Relaxed structures: C2/c BiO2(001) on R-3m MgAl2Se4(0001)

2 cells of BiO2(001) on 5 of MgAl2Se4(0001), with [1-10] along [10-10]; the film is strained by +4.4% and −2.5% in the plane and −0.2% along its normal. The learned potential PET-MAD placed the film on the substrate, for up to three pairs of terminations. DFT then relaxed up to 6 Å on each side of the interface, with the rest of the substrate held and the rest of the film rigid, and the same atoms of each slab alone.

The interface (20 Al, 32 Bi, 10 Mg, 64 O and 40 Se atoms), relaxed in r2SCAN+rVV10:
166
Lattice="0 6.7102 0 -9.6854 -3.3551 0 0 0 60.48" pbc="T T F"
Se -7.745 -2.251 6.756
Se -9.682 1.104 6.756
Se -5.808 1.104 6.756
Se -1.934 1.104 6.756
Se -3.871 4.459 6.756
Al -9.683 -1.133 7.816
Al -5.809 -1.133 7.816
Al -7.746 2.222 7.816
Al -3.872 2.222 7.816
Al -1.935 5.577 7.816
Se -5.81 -1.119 10.1
Se -7.747 2.236 10.1
Se -3.873 2.236 10.1
Se 0.001 2.236 10.1
Se -1.936 5.591 10.1
Mg -7.748 -2.237 11.534
Mg -5.811 1.118 11.534
Mg -1.937 1.118 11.534
Mg -3.874 4.473 11.534
Mg 0 4.473 11.534
Se -7.748 0 12.966
Se -3.874 0 12.966
Se 0 0 12.966
Se -5.811 3.355 12.966
Se -1.937 3.355 12.966
Al -7.748 0 15.251
Al -3.874 0 15.251
Al 0 0 15.251
Al -5.811 3.355 15.251
Al -1.937 3.355 15.251
Se -7.748 -2.237 16.303
Se -5.811 1.118 16.303
Se -1.937 1.118 16.303
Se -3.874 4.473 16.303
Se 0 4.474 16.303
Se -7.748 0 19.621
Se -3.874 0 19.621
Se 0 0 19.621
Se -5.811 3.355 19.621
Se -1.937 3.355 19.621
Al -7.748 -2.237 20.673
Al -5.811 1.118 20.673
Al -1.937 1.118 20.673
Al -3.874 4.473 20.673
Al 0 4.473 20.673
Se -7.748 -2.237 22.958
Se -5.811 1.118 22.958
Se -1.937 1.118 22.958
Se -3.874 4.473 22.958
Se 0 4.474 22.958
Mg -7.748 0 24.391
Mg -3.874 0 24.391
Mg 0 0 24.391
Mg -5.811 3.355 24.391
Mg -1.937 3.355 24.391
Se -5.799 -1.107 25.789
Se -7.741 2.232 25.791
Se -1.903 5.573 25.837
Se -9.677 -1.11 25.858
Se -3.889 2.239 25.884
Al -5.599 -0.865 28.042
Al -9.373 -1.184 28.121
Al -7.836 2.22 28.067
Al -1.926 5.409 28.134
Al -3.734 2.365 28.185
O -2.672 3.747 28.619
Se -5.858 3.507 28.913
Se -7.524 0.062 29.198
Se -3.673 0.098 29.157
Se -9.618 3.361 29.168
Se -1.065 3.484 29.636
O -6.136 3.719 30.604
O -3.347 2.263 31.402
Bi -5.314 1.472 31.801
O -4.41 -0.409 32.431
O -7.234 0.219 32.842
Bi -1.859 2.236 32.847
O -1.464 0.014 32.942
Bi -6.366 -1.745 33.01
O -5.813 2.513 33.553
O -3.036 3.957 33.94
O -8.128 -2.372 34.013
Bi -3.061 -0.692 34
Bi -7.97 1.626 34.244
O -3.22 1.426 34.305
O -5.12 -1.192 34.898
O -0.041 3.626 35.043
Bi -4.357 2.847 35.483
Bi -9.32 -1.963 35.682
O -2.097 -0.701 35.892
O -6.827 1.088 35.962
O -7.363 -2.042 36.679
O -2.438 2.903 36.664
Bi -5.825 -0.54 36.814
O -9.117 2.577 36.842
Bi -1.002 4.46 36.766
O -4.295 0.918 36.93
O -9.553 -0.499 37.56
O -4.711 4.534 37.56
Bi -2.481 1.109 38.08
Bi -7.324 2.787 38.08
O -6.652 0.006 38.652
O -1.809 5.038 38.652
O -8.502 -2.605 39.357
Bi -8.592 -0.532 39.431
O -3.659 2.428 39.357
Bi -3.749 4.5 39.431
O -3.838 -0.138 39.512
O -8.68 1.54 39.512
O -0.848 2.291 40.206
O -5.69 3.968 40.206
Bi -5.015 1.18 40.789
Bi -0.172 6.213 40.789
O -7.63 -0.571 41.303
O -2.788 4.462 41.303
O -3.161 1.269 41.922
O -8.004 2.946 41.922
Bi -6.514 -2.211 42.062
Bi -1.671 2.822 42.062
O -5.025 -0.659 42.21
O -0.183 4.373 42.21
O -0.56 1.177 42.822
O -5.403 2.855 42.822
Bi -3.174 -0.57 43.341
Bi -8.016 1.108 43.341
O -7.344 -1.673 43.913
O -2.502 3.36 43.913
O -4.351 0.749 44.618
O -9.194 2.426 44.618
Bi -9.284 -2.211 44.693
Bi -4.441 2.822 44.693
O -9.373 -0.139 44.773
O -4.53 4.894 44.773
O -1.54 0.612 45.468
O -6.383 2.289 45.468
Bi -5.707 -0.499 46.05
Bi -0.865 4.534 46.05
O -8.323 -2.25 46.565
O -3.48 2.783 46.565
O -3.859 -0.377 47.169
O -8.698 1.253 47.24
Bi -2.376 1.151 47.264
Bi -7.187 2.822 47.333
O -5.739 4.418 47.535
O -0.886 2.699 47.604
O -1.288 6.212 48.108
O -6.072 1.296 48.285
Bi -3.857 4.503 48.521
Bi -8.668 -0.543 48.584
O -3.089 1.69 49.146
O -8.04 3.425 49.205
O -4.781 -0.803 49.883
Bi -0.261 6.171 49.878
O -9.607 0.766 50.044
Bi -4.987 1.313 50.138
O -4.921 3.386 50.277
O -0.332 1.484 50.479
Bi -1.946 2.878 50.928
O -1.87 5.567 51.113
O -6.417 0.588 51.385
Bi -5.989 -1.592 51.479
O -3.425 1.337 51.72
O -4.394 -1.49 52.783
Bi -2.703 -0.35 52.891
O -1.612 3.021 53.209
O -1.594 4.226 53.719

The strained slab of C2/c BiO2(001) alone (32 Bi and 64 O atoms), relaxed in r2SCAN+rVV10:
96
Lattice="0 6.7102 0 -9.6854 -3.3551 0 0 0 35.84" pbc="T T F"
O -3.435 2.057 6.796
Bi -5.228 1.081 6.912
O -7.879 2.905 7.02
O -8.219 1.62 7.366
O -4.541 -0.677 7.771
Bi -1.923 2.124 8.195
O -1.563 -0.06 8.326
Bi -6.533 4.186 8.44
O -5.847 1.941 8.779
O -7.91 -0.962 9.184
O -3.095 3.878 9.285
Bi -3.154 -0.769 9.391
Bi -7.89 1.139 9.512
O -3.235 1.355 9.716
O -7.853 3.255 9.847
O -5.081 -1.236 10.338
O -0.113 3.952 10.326
Bi -4.29 2.813 10.9
Bi -9.133 -2.087 10.969
O -2.183 -0.727 11.312
O -6.941 1.007 11.379
O -2.421 2.898 12.009
O -7.328 -2.041 12.081
Bi -0.982 4.504 12.149
Bi -5.785 -0.554 12.192
O -9.2 2.728 12.335
O -4.331 0.971 12.355
O -9.541 -0.517 12.924
O -4.698 4.516 12.924
Bi -2.469 1.092 13.444
Bi -7.311 2.769 13.444
O -6.639 -0.012 14.016
O -1.796 5.021 14.016
O -8.489 -2.623 14.721
O -3.646 2.41 14.721
Bi -8.579 -0.55 14.795
Bi -3.736 4.483 14.795
O -3.825 -0.155 14.876
O -8.668 1.522 14.876
O -0.835 2.273 15.57
O -5.677 3.951 15.57
Bi -5.002 1.163 16.153
Bi -0.159 6.195 16.153
O -7.618 -0.589 16.668
O -2.775 4.444 16.668
O -3.148 1.251 17.286
O -7.991 2.929 17.286
Bi -6.501 -2.228 17.426
Bi -1.659 2.805 17.426
O -5.013 -0.677 17.574
O -0.17 4.356 17.574
O -0.548 1.16 18.186
O -5.39 2.837 18.186
Bi -3.161 -0.587 18.705
Bi -8.004 1.09 18.705
O -7.331 -1.691 19.277
O -2.489 3.342 19.277
O -4.338 0.731 19.982
O -9.181 2.409 19.982
Bi -9.271 -2.229 20.057
O -9.36 -0.157 20.137
Bi -4.428 2.804 20.057
O -4.517 4.876 20.137
O -1.527 0.594 20.831
O -6.37 2.272 20.831
Bi -5.694 -0.516 21.414
Bi -0.852 4.516 21.414
O -8.31 -2.268 21.929
O -3.467 2.765 21.929
O -3.846 -0.395 22.533
Bi -2.363 1.134 22.628
O -8.686 1.236 22.605
Bi -7.174 2.804 22.697
O -5.726 4.401 22.899
O -0.873 2.682 22.968
O -1.275 6.195 23.472
O -6.059 1.279 23.649
Bi -8.655 -0.561 23.948
Bi -3.845 4.485 23.885
O -3.076 1.672 24.509
O -8.028 3.408 24.569
O -4.769 -0.82 25.247
Bi -0.248 6.153 25.242
O -9.594 0.749 25.408
Bi -4.974 1.296 25.502
O -4.908 3.369 25.641
O -0.319 1.466 25.843
Bi -1.933 2.86 26.292
O -1.857 5.55 26.477
O -6.404 0.57 26.75
Bi -5.976 -1.61 26.843
O -3.412 1.32 27.084
O -4.381 -1.508 28.147
Bi -2.69 -0.368 28.255
O -1.599 3.003 28.573
O -1.581 4.208 29.083

The interface (20 Al, 32 Bi, 10 Mg, 64 O and 40 Se atoms), relaxed in r2SCAN+rVV10:
166
Lattice="0 6.7102 0 -9.6854 -3.3551 0 0 0 60.48" pbc="T T F"
Se -7.745 -2.251 7.381
Se -9.682 1.104 7.381
Se -5.808 1.104 7.381
Se -1.934 1.104 7.381
Se -3.871 4.459 7.381
Al -9.683 -1.133 8.441
Al -5.809 -1.133 8.441
Al -7.746 2.222 8.441
Al -3.872 2.222 8.441
Al -1.935 5.577 8.441
Se -5.81 -1.119 10.724
Se -7.747 2.236 10.724
Se -3.873 2.236 10.724
Se 0.001 2.236 10.724
Se -1.936 5.591 10.724
Mg -7.748 -2.237 12.158
Mg -5.811 1.118 12.158
Mg -1.937 1.118 12.158
Mg -3.874 4.473 12.158
Mg 0 4.473 12.158
Se -7.748 0 13.591
Se -3.874 0 13.591
Se 0 0 13.591
Se -5.811 3.355 13.591
Se -1.937 3.355 13.591
Al -7.748 0 15.876
Al -3.874 0 15.876
Al 0 0 15.876
Al -5.811 3.355 15.876
Al -1.937 3.355 15.876
Se -7.748 -2.237 16.928
Se -5.811 1.118 16.928
Se -1.937 1.118 16.928
Se -3.874 4.473 16.928
Se 0 4.474 16.928
Se -7.748 0 20.246
Se -3.874 0 20.246
Se 0 0 20.246
Se -5.811 3.355 20.246
Se -1.937 3.355 20.246
Al -7.748 -2.237 21.298
Al -5.811 1.118 21.298
Al -1.937 1.118 21.298
Al -3.874 4.473 21.298
Al 0 4.473 21.298
Se -7.748 -2.237 23.583
Se -5.811 1.118 23.583
Se -1.937 1.118 23.583
Se -3.874 4.473 23.583
Se 0 4.474 23.583
Mg -7.748 0 25.015
Mg -3.874 0 25.015
Mg 0 0 25.015
Mg -5.811 3.355 25.015
Mg -1.937 3.355 25.015
Se -7.75 2.231 26.339
Se -0.019 2.243 26.347
Se -3.848 2.232 26.43
Se -1.94 5.593 26.362
Se -5.813 -1.112 26.945
Al -9.673 -1.146 28.603
Al -7.748 2.159 28.605
Al -1.988 5.7 28.62
Al -4.047 2.053 28.695
Al -5.826 -1.21 29.48
Se -2.018 3.384 29.517
Se -9.675 3.335 29.57
Se -8.057 0.088 29.788
Se -5.886 2.972 29.843
Se -3.642 0.044 29.939
O -1.864 3.569 31.23
O -5.977 -1.235 31.273
Bi -8.33 -2.14 32.219
O -0.697 0.543 32.617
O -7.874 2.419 32.614
Bi -0.242 4.535 32.876
Bi -4.934 -1.403 33.064
O -4.788 3.104 33.126
O -8.932 -0.597 33.608
O -6.818 -2.194 34.045
O -6.204 0.286 34.057
Bi -6.382 2.34 34.131
O -1.863 2.98 34.202
Bi -1.568 0.965 34.405
O -1.435 5.521 34.427
O -3.475 0.397 34.984
O -8.257 1.851 35.129
Bi -7.64 -0.631 35.554
Bi -2.715 4.275 35.731
O -0.279 0.943 36.019
O -5.39 2.447 36.034
O -5.625 -0.732 36.669
O -0.847 4.335 36.801
Bi -4.272 0.869 36.89
Bi -9.008 2.578 36.935
O -2.675 2.323 36.996
O -7.528 4.066 37.046
O -3.089 -0.748 37.663
O -7.932 0.93 37.663
Bi -0.86 2.538 38.182
Bi -5.702 4.216 38.182
O -5.03 1.435 38.754
O -0.188 6.467 38.754
O -6.88 -1.176 39.459
Bi -6.97 0.897 39.533
O -2.037 3.857 39.459
Bi -2.127 5.929 39.533
O -2.216 1.291 39.614
O -7.059 2.969 39.614
O -4.069 -1.313 40.308
O -8.912 0.364 40.308
Bi -8.236 -2.424 40.891
Bi -3.393 2.609 40.891
O -6.009 0.858 41.406
O -1.166 5.89 41.406
O -1.54 2.697 42.024
O -6.382 4.375 42.024
Bi -4.893 -0.781 42.164
Bi -0.05 4.251 42.164
O -3.404 0.77 42.313
O -8.246 2.447 42.313
O -8.624 -0.749 42.924
O -3.782 4.284 42.924
Bi -1.552 0.859 43.443
Bi -6.395 2.537 43.443
O -5.723 -0.244 44.016
O -0.88 4.788 44.016
O -2.73 2.178 44.72
O -7.572 3.855 44.72
Bi -7.662 -0.782 44.795
Bi -2.82 4.25 44.795
O -2.908 -0.388 44.875
O -7.751 1.29 44.875
O -9.604 -1.314 45.57
O -4.761 3.718 45.57
Bi -4.086 0.93 46.153
Bi -8.928 2.608 46.153
O -6.701 -0.821 46.667
O -1.858 4.212 46.667
O -7.082 2.796 47.287
O -2.285 1.164 47.366
Bi -0.67 2.617 47.419
Bi -5.593 4.257 47.387
O -4.096 -0.872 47.639
O -8.957 0.83 47.592
O -9.328 -2.414 48.297
O -4.611 2.563 48.281
Bi -2.243 -0.642 48.771
Bi -7.029 0.8 48.752
O -6.323 -1.96 49.33
O -1.533 3.259 49.25
Bi -3.395 2.638 49.929
O -7.988 2.216 50.029
O -8.462 -0.324 50.093
O -3.564 4.821 50.11
Bi -8.348 -2.39 50.206
O -3.079 0.704 50.177
O -5.827 0.439 50.861
Bi -5.271 -1.581 51.338
O -0.197 0.169 51.255
Bi -9.391 1.32 51.445
O -4.457 2.951 51.681
O -7.112 -2.331 51.901
Bi -5.83 1.282 52.838
O -7.94 1.229 52.91
O -4.891 -0.709 53.11

The strained slab of C2/c BiO2(001) alone (32 Bi and 64 O atoms), relaxed in r2SCAN+rVV10:
96
Lattice="0 6.7102 0 -9.6854 -3.3551 0 0 0 35.84" pbc="T T F"
O -9.641 0.88 6.991
Bi -8.802 -1.144 7.303
O -6.725 -1.091 7.251
O -7.377 2.424 8.236
O -0.187 0.49 8.598
Bi -5.243 -1.17 8.662
Bi -9.247 1.735 8.775
O -4.59 3.383 9.018
O -8.791 -0.273 9.253
Bi -6.184 2.524 9.936
O -1.862 2.675 9.858
O -1.41 5.32 9.86
O -6.634 -2.103 10.069
O -6.096 0.446 10.064
Bi -1.537 0.733 10.177
O -3.426 0.154 10.791
O -8.247 2.064 10.784
Bi -7.6 -0.664 11.327
Bi -2.692 4.048 11.271
O -0.353 0.823 11.835
O -5.222 2.506 11.842
O -5.687 -0.718 12.538
O -0.815 4.295 12.451
Bi -4.247 0.804 12.665
O -2.644 2.275 12.734
Bi -9.018 2.532 12.71
O -7.542 4.028 12.821
O -3.084 -0.774 13.424
O -7.927 0.904 13.424
Bi -0.855 2.512 13.943
Bi -5.697 4.189 13.943
O -5.025 1.408 14.516
O -0.182 6.441 14.516
O -6.875 -1.202 15.22
O -2.032 3.83 15.22
Bi -6.965 0.87 15.295
Bi -2.122 5.903 15.295
O -2.211 1.265 15.375
O -7.053 2.943 15.375
O -4.064 -1.339 16.07
O -8.906 0.338 16.07
Bi -8.231 -2.45 16.652
Bi -3.388 2.583 16.652
O -6.004 0.831 17.167
O -1.161 5.864 17.167
O -1.534 2.671 17.785
O -6.377 4.349 17.785
Bi -4.887 -0.808 17.926
Bi -0.044 4.225 17.926
O -3.398 0.743 18.074
O -8.241 2.421 18.074
O -8.619 -0.775 18.685
O -3.776 4.258 18.685
Bi -1.547 0.833 19.205
Bi -6.389 2.511 19.205
O -5.717 -0.271 19.777
O -0.875 4.762 19.777
O -2.724 2.151 20.482
O -7.567 3.829 20.482
Bi -7.657 -0.809 20.556
O -2.903 -0.414 20.637
O -7.746 1.264 20.637
Bi -2.814 4.224 20.556
O -9.598 -1.341 21.331
O -4.756 3.692 21.331
Bi -4.08 0.904 21.914
Bi -8.923 2.582 21.914
O -6.696 -0.847 22.428
O -1.853 4.185 22.428
O -7.077 2.77 23.048
O -2.28 1.138 23.127
Bi -5.588 4.231 23.149
Bi -0.665 2.59 23.18
O -4.09 -0.899 23.401
O -8.951 0.803 23.353
O -4.605 2.536 24.042
O -9.322 -2.441 24.058
Bi -2.238 -0.669 24.532
Bi -7.024 0.774 24.514
O -1.527 3.233 25.011
O -6.318 -1.986 25.091
Bi -3.39 2.611 25.69
O -7.983 2.19 25.79
O -8.456 -0.35 25.854
O -3.074 0.678 25.938
O -3.558 4.794 25.871
Bi -8.343 -2.416 25.967
O -5.821 0.413 26.622
O -0.192 0.142 27.016
Bi -5.266 -1.608 27.099
Bi -9.386 1.294 27.206
O -4.452 2.924 27.443
O -7.107 -2.357 27.663
Bi -5.825 1.255 28.599
O -7.934 1.202 28.671
O -4.885 -0.735 28.871
